Relaxed surfaces of Ga27As25N2 (P1)

Miller indices refer to the conventional cell with roughly a = 6.9 Å, b = 12.0 Å, c = 16.5 Å, alpha = 108.8°, beta = 94.2°, gamma = 106.7°. A slab's termination, or an adsorbate's site, needn't be the most stable one. Unless it was free, the lattice is the bulk crystal's, which may come from another functional.

A (-111) slab (50 As, 54 Ga and 4 N atoms), relaxed in r2SCAN with the first 36 atoms held:
108
Lattice="11.8533 0 0 -3.9491 16.6871 0 0 0 23.9324" pbc="T T F"
Ga -0.065 10.97 10.643
Ga 7.902 10.984 10.625
Ga 3.923 5.851 10.921
As 9.854 7.218 10.899
Ga 3.9 11.192 10.902
As -2.006 12.441 10.949
As 5.952 12.483 10.904
Ga 0.001 0.001 11.003
As 1.963 1.437 10.995
As 5.867 1.422 11.02
As 9.827 1.373 11.035
Ga -0.072 5.717 10.978
Ga 7.884 5.763 10.992
As 1.852 7.184 10.953
As 5.959 7.246 10.953
As 1.86 12.483 11.003
Ga -0.039 16.645 11.045
Ga 3.871 16.657 11.041
Ga 1.953 2.912 12.927
Ga 5.878 2.905 12.947
As -0.065 4.279 12.949
As 7.877 4.301 12.949
As 3.92 4.366 12.897
As -0.054 9.95 12.918
As 7.934 9.928 12.888
Ga 5.925 13.879 12.935
Ga 9.826 2.844 12.967
Ga -1.992 8.471 12.991
Ga 1.889 8.486 13.004
Ga 5.902 8.585 13.028
As 3.842 9.919 12.987
As 3.863 15.183 13.003
As 7.94 15.222 12.961
As -0.049 15.18 13.052
Ga -1.989 13.674 13.183
Ga 1.89 13.691 13.212
As 1.943 1.674 6.737
As 9.827 1.65 6.76
As 5.885 1.667 6.761
As 1.839 7.394 6.816
As 5.982 7.401 6.81
As 5.998 12.492 6.789
As 9.838 7.441 6.858
As -2.009 12.345 6.913
As 1.817 12.516 6.863
Ga 7.851 0.443 7.429
Ga -0.03 0.461 7.407
Ga 3.908 0.461 7.423
Ga 3.911 11.506 7.448
Ga -0.078 6.133 7.486
Ga 7.897 6.142 7.488
Ga 3.913 6.302 7.514
Ga -0.044 11.203 7.706
Ga 7.867 11.208 7.681
Ga 1.958 2.846 8.917
Ga 5.874 2.839 8.939
Ga 6.258 8.645 8.933
Ga -2.011 8.773 8.942
Ga -2.012 13.835 8.915
Ga 1.915 13.862 8.949
Ga 5.903 13.856 8.864
Ga 9.827 2.78 8.959
As -0.057 4.248 9.004
As 3.918 4.344 8.96
As 7.871 4.271 9.023
Ga 1.562 8.621 8.951
As 3.908 9.706 8.996
N 7.962 9.796 9.037
As -0.053 15.304 8.976
As 3.908 15.283 8.974
As 7.878 15.301 8.951
N -0.135 9.784 9.051
N -1.923 12.549 14.8
N 1.835 12.547 14.824
As 1.954 1.408 14.93
As 5.869 1.385 14.938
Ga 3.54 11.388 14.942
Ga 8.23 11.393 14.875
Ga -0.042 11.525 14.87
As 5.889 12.465 14.884
As 9.836 1.349 14.96
Ga 3.923 5.666 15.041
As 1.916 7.063 15.001
As 5.895 7.126 15.016
As 9.85 7.054 14.994
Ga 3.889 16.601 15.038
Ga 7.898 16.615 15.01
Ga -0.044 5.6 15.064
Ga 7.855 5.643 15.066
Ga -0.05 16.594 15.071
Ga -2.008 13.94 16.175
Ga 1.92 13.942 16.194
Ga 5.884 9.122 16.411
Ga 5.892 14.262 16.438
Ga 1.942 3.212 16.524
Ga 5.884 3.204 16.519
Ga 9.836 3.182 16.528
Ga -1.979 8.973 16.451
Ga 1.906 8.979 16.469
As -0.042 10.298 17.014
As -0.047 15.062 17.036
As 3.826 10.238 17.122
As 7.956 10.247 17.058
As 3.789 15.23 17.099
As 7.992 15.247 17.075
As -0.045 4.383 17.213
As 3.917 4.423 17.181
As 7.863 4.392 17.2

A (-111) slab (50 As, 54 Ga and 4 N atoms), relaxed in r2SCAN with the first 36 atoms held:
108
Lattice="11.8533 0 0 -3.9491 16.6871 0 0 0 24.1299" pbc="T T F"
As 1.945 1.595 10.927
As 5.959 7.156 10.918
As 9.824 7.178 10.949
Ga -0.023 0.14 10.957
Ga 3.902 0.133 10.978
Ga 7.851 0.072 10.997
As 5.901 1.529 10.979
As 9.812 1.508 10.979
Ga -0.087 5.714 11.034
Ga 7.885 5.7 11.021
As 1.866 7.147 11.017
Ga 3.95 11.108 10.965
As 1.887 12.411 11.033
As 5.964 12.45 10.992
Ga 3.927 5.814 11.058
As -2.025 12.408 11.082
Ga -0.086 10.919 11.242
Ga 7.889 10.903 11.213
Ga 1.57 8.645 12.938
Ga 6.246 8.656 12.888
Ga -2.017 8.779 12.892
As 3.911 9.735 12.936
N -0.151 9.809 12.929
N 7.97 9.813 12.91
Ga 5.901 13.933 12.92
As -0.04 15.354 12.936
As 7.87 15.374 12.916
Ga 9.825 2.831 13.017
Ga 1.95 2.893 12.979
Ga 5.882 2.877 13.001
As -0.059 4.261 12.989
As 3.922 4.326 12.977
As 7.868 4.283 13.002
Ga -2.022 13.944 12.983
Ga 1.928 13.912 12.978
As 3.905 15.323 12.956
As 1.941 1.656 6.743
As 1.912 7.262 6.701
As -1.998 12.771 6.738
As 1.913 12.762 6.73
As 5.886 12.779 6.695
As 5.886 1.609 6.802
As 9.823 1.571 6.769
Ga -0.017 0.43 7.431
Ga -0.428 6.207 7.408
Ga 4.295 6.227 7.404
N 6.07 6.977 7.411
N 9.659 6.974 7.417
Ga -0.041 11.562 7.447
Ga 3.906 11.574 7.358
Ga 7.862 11.614 7.405
Ga 3.89 0.432 7.454
Ga 7.85 0.379 7.474
Ga 7.863 6.261 7.561
Ga 1.938 2.986 8.831
Ga 5.94 8.345 8.755
Ga 9.797 8.33 8.768
Ga 9.831 2.838 8.894
Ga 5.879 2.892 8.922
Ga 1.91 8.358 8.863
As 3.93 9.73 8.901
Ga 5.925 13.854 8.93
As -0.108 4.339 8.966
As 7.877 4.29 8.974
As 3.952 4.397 8.995
As -0.079 9.741 9.039
As 7.87 9.78 8.988
Ga -2.011 13.814 8.988
Ga 1.891 13.822 8.975
As -0.058 15.299 9.042
As 7.891 15.304 9.024
As 3.9 15.24 9.06
Ga -0.068 10.905 14.636
Ga 7.881 10.911 14.617
As 5.954 7.148 14.848
As 9.838 7.157 14.825
As -2.017 12.381 14.81
As 5.943 12.428 14.825
Ga 3.919 5.777 14.937
As 1.87 7.133 14.878
As 1.881 12.408 14.869
As 1.943 1.449 14.98
As 5.885 1.432 15.007
As 9.832 1.4 15.014
Ga -0.073 5.671 15.014
Ga 7.888 5.687 15.026
Ga 3.92 11.094 14.968
Ga -0.043 16.669 15.043
Ga 7.879 16.669 15.034
Ga 3.902 16.643 15.061
Ga 1.94 3.341 16.495
Ga 5.885 3.337 16.504
Ga 9.835 3.268 16.545
Ga -2.016 8.823 16.529
Ga 5.885 8.839 16.54
Ga -2.013 14.147 16.47
Ga 1.888 14.185 16.492
Ga 5.94 14.189 16.468
Ga 1.939 8.842 16.556
As -0.05 10.093 17.011
As 7.868 10.098 16.991
As 3.913 4.591 17.119
As -0.058 4.503 17.194
As 7.879 4.507 17.199
As 3.917 10.027 17.226
As 3.914 15.319 17.155
As -0.071 15.389 17.17
As 7.897 15.389 17.16

A (101) slab (50 As, 54 Ga and 4 N atoms), relaxed in r2SCAN with the first 40 atoms held:
108
Lattice="11.8433 0 0 -3.2837 17.7735 0 0 0 24.8504" pbc="T T F"
As 4.575 15.695 10.368
Ga -0.034 16.287 10.507
Ga 8.498 0.265 10.677
As -1.983 17.747 10.704
As 6.533 1.692 10.881
Ga 1.943 2.338 11.032
As -0.112 3.693 11.11
Ga 7.205 4.016 11.161
Ga 6.166 7.845 11.204
As 5.309 5.504 11.346
Ga 0.292 6.116 11.291
N 10.431 7.302 11.386
As 4.049 9.075 11.572
Ga -0.775 9.21 11.572
As 9.183 10.764 11.753
Ga 4.632 11.401 11.866
As 2.624 12.765 12.025
Ga -1.992 13.138 12.057
As 7.907 14.605 12.272
Ga 3.264 15.09 12.32
As 1.306 16.52 12.531
Ga 8.536 16.947 12.575
As 9.819 0.549 12.701
Ga 5.231 1.082 12.851
Ga 10.433 2.887 12.998
Ga 9.401 6.695 13.024
As 3.298 2.536 13.085
As 8.512 4.371 13.189
As 1.989 6.074 13.236
As 7.286 7.885 13.385
Ga 4.214 4.803 13.472
Ga 2.686 8.358 13.496
As 0.626 9.666 13.57
Ga 7.876 10.218 13.745
As 5.939 11.673 13.908
Ga 1.268 12.012 13.898
As -0.69 13.443 14.102
Ga 6.588 14.004 14.223
As 4.573 15.372 14.349
Ga -0.036 15.779 14.417
As 6.736 2.03 6.777
As -0.36 3.982 6.846
As 5.21 5.962 7.323
As 10.093 7.647 7.461
As 4.17 9.427 7.497
Ga 6.797 4.18 7.664
As 8.915 11.255 7.665
Ga 1.621 3.298 7.758
Ga 0.11 6.177 7.802
As 2.422 13.095 7.814
Ga -1.071 9.834 8.126
As 7.72 15.094 8.061
Ga 6.005 8.012 8.323
Ga 4.267 11.659 8.348
As 1.058 16.864 8.351
As 9.575 0.973 8.532
Ga 5.512 1.226 8.642
Ga -2.451 13.461 8.58
Ga 2.811 15.296 8.728
Ga 8.125 17.279 9.04
As 3.427 2.8 9.109
Ga 10.386 3.214 9.086
As 8.529 4.814 9.283
Ga 3.954 5.219 9.314
As 1.867 6.589 9.404
Ga 2.761 8.884 9.456
Ga 9.123 7.19 9.72
N 7.366 8.376 9.714
As 0.667 10.152 9.745
Ga 7.828 10.342 9.719
Ga 1.305 12.517 9.941
As 6.004 12.013 9.965
As -0.683 13.931 10.17
Ga 6.637 14.38 10.151
As -1.985 17.255 14.648
Ga 5.265 17.72 14.711
As 6.578 1.379 14.866
Ga 1.99 1.808 15.062
As -0.068 3.169 15.073
Ga 7.076 3.798 15.145
N 5.363 4.937 15.123
Ga 0.753 5.465 15.246
As -1.252 6.876 15.281
Ga 5.931 6.87 15.315
As 4.093 8.542 15.445
Ga 9.383 12.89 15.71
Ga -0.52 9.201 15.765
Ga 4.668 10.976 15.755
Ga 2.912 14.649 15.908
As 9.08 10.467 15.967
As 2.562 12.247 15.995
Ga 8.081 16.631 16.157
Ga 4.906 0.451 16.315
Ga 9.78 2.647 16.378
Ga 4.006 4.273 16.378
N 8.459 3.98 16.496
As 7.587 14.262 16.506
Ga 8.83 5.816 16.593
As 1.056 15.91 16.695
As 9.536 0.263 16.95
Ga 2.436 7.691 16.988
As 3.346 2.058 17.133
As 2.104 5.403 17.349
Ga 7.118 9.472 17.328
As 6.973 7.037 17.546
Ga 2.8 10.584 17.844
As 0.803 9.173 17.954
As 5.374 11.097 18.076

A (010) slab (25 As, 27 Ga and 2 N atoms), relaxed in r2SCAN with the first 22 atoms held:
54
Lattice="6.8266 0 0 1.1947 16.1968 0 0 0 24.2918" pbc="T T F"
As 2.223 8.512 10.188
Ga 5.822 11.159 10.201
Ga 6.905 15.165 10.483
As 3.484 11.993 10.623
Ga 6.847 2.747 10.924
As 4.639 15.88 10.956
Ga 1.17 6.593 11.251
As 4.576 3.48 11.389
As 5.724 7.384 11.679
Ga 1.923 10.396 11.732
Ga 3.526 13.989 12.015
N 6.813 10.897 12.07
Ga 3.461 1.589 12.465
As 1.209 14.516 12.521
Ga 4.583 5.48 12.795
As 1.154 2.122 13.001
Ga 5.82 9.425 13.032
As 2.275 6.008 13.338
Ga 6.846 12.528 13.358
As 3.406 9.822 13.628
Ga 0.045 0.207 14.101
As 4.658 13.383 14.069
As 2.157 10.599 6.866
As 3.348 14.534 7.135
As 3.238 2.194 7.518
Ga 5.134 13.025 7.504
Ga 4.497 10.598 7.621
Ga 5.568 2.229 7.899
As 4.4 6.102 7.908
Ga 6.251 4.615 8.137
Ga 2.374 12.618 8.393
Ga 0.787 9.421 8.468
Ga 2.428 0.227 8.739
N 5.689 9.609 8.9
As 6.926 13.119 9.139
Ga 3.451 4.073 9.158
As 0.064 0.803 9.35
Ga 4.69 7.937 9.518
As 1.169 4.652 9.824
As 4.672 1.007 14.535
Ga 1.187 4.024 14.513
Ga 2.511 7.948 14.851
As 5.644 4.846 15.002
As 6.992 8.64 15.11
Ga 4.317 15.516 15.19
Ga 3.261 11.593 15.282
As 1.007 12.521 15.647
Ga 4.099 3.052 15.658
Ga 5.376 7.08 15.948
As 1.268 0.34 16.322
Ga 6.45 10.667 16.284
As 1.923 2.806 16.617
As 3.572 8.091 17.123
As 4.278 10.495 17.314

A (011) slab (50 As, 54 Ga and 4 N atoms), relaxed in r2SCAN with the first 45 atoms held:
108
Lattice="6.8266 0 0 -2.2013 22.8764 0 0 0 28.7718" pbc="T T F"
Ga 0.045 7.291 11.272
As 4.612 8.185 11.288
As -1.173 21.36 11.455
Ga 4.612 10.596 11.648
As 2.317 11.372 11.847
Ga 0.728 0.868 11.951
N 5.618 1.469 12.019
Ga 2.306 13.78 12.198
As 0.034 14.635 12.268
Ga 5.651 3.51 12.406
As 3.464 4.597 12.641
Ga 0.036 17.036 12.743
As 4.556 17.749 12.935
Ga 3.554 7.001 13.125
Ga 4.601 20.151 13.285
As 2.328 21.05 13.298
As 1.228 7.794 13.378
Ga 4.625 0.609 13.554
Ga 1.217 10.204 13.688
As 5.758 11.053 13.745
As 2.211 1.237 13.898
Ga -1.079 13.463 14.106
As 3.441 14.197 14.307
Ga 2.19 3.585 14.465
As -0.057 4.439 14.54
Ga 3.451 16.59 14.775
As 1.18 17.454 14.848
Ga 1.187 19.878 15.169
As 4.566 7.523 15.283
Ga 0.138 6.859 15.394
As -1.121 20.598 15.406
Ga 4.621 9.922 15.578
Ga 1.101 0.135 15.767
As 5.621 0.979 15.798
As 2.298 10.607 15.851
Ga 2.314 13.035 16.133
As 0.048 13.888 16.221
Ga 5.629 3.355 16.355
As 3.31 4.169 16.534
Ga 0.065 16.276 16.677
As 4.585 16.997 16.905
Ga 3.024 6.583 17.007
N 1.127 7.301 17.166
Ga 4.601 19.417 17.242
As 2.326 20.272 17.295
As 1.165 18.916 6.961
As 4.357 8.919 7.059
As -1.098 21.767 7.541
As 2.16 12.281 7.574
Ga 2.839 17.223 7.559
Ga -0.401 8.629 7.991
Ga 4.208 11.185 8.093
As -0.217 15.309 8.085
As 5.482 1.863 8.163
Ga 2.173 14.789 8.245
Ga 1.131 20.968 8.293
As 3.304 5.252 8.394
Ga 0.888 1.024 8.501
Ga -0.066 17.676 8.727
Ga 5.339 4.121 8.96
As 4.452 18.475 8.975
Ga 3.598 7.551 9.097
Ga 4.241 20.907 9.435
As 1.342 8.593 9.526
Ga 1.277 11.178 9.615
As -1.082 11.83 9.837
N 2.33 21.637 9.767
Ga -1.1 14.324 10.087
Ga 4.636 0.779 10.224
As 2.313 1.792 10.266
Ga 2.393 4.223 10.445
As 3.388 14.944 10.396
As 0.038 4.886 10.681
Ga 3.392 17.338 10.842
As 1.099 18.194 10.884
Ga 1.256 20.643 11.177
Ga 1.24 9.268 17.573
As 5.753 10.255 17.647
Ga 2.325 22.697 17.67
As 2.215 0.58 17.9
Ga -0.995 12.641 18.028
As 3.508 13.421 18.266
Ga 2.243 2.968 18.412
As -0.046 3.921 18.46
Ga 0.08 6.407 18.679
Ga 3.491 15.855 18.824
As 1.186 16.675 18.833
As 4.482 7.099 19.001
N 2.26 9.97 19.318
Ga 1.233 19.155 19.258
As -1.071 19.969 19.34
Ga 2.036 11.892 19.408
Ga 4.274 9.511 19.478
As 5.712 0.308 19.809
Ga 5.241 2.696 19.899
Ga -0.961 22.408 19.913
As -0.034 12.736 20.334
Ga -0.332 15.415 20.265
Ga 3.056 5.729 20.368
Ga 0.927 9.158 20.521
Ga 4.31 18.654 20.73
As 3.095 3.323 20.752
As 0.943 6.798 20.969
As 4.398 16.22 21.1
Ga 1.944 21.913 21.219
As -0.995 10.503 21.291
As 2.19 19.492 21.502
As 2.227 0.102 22.01
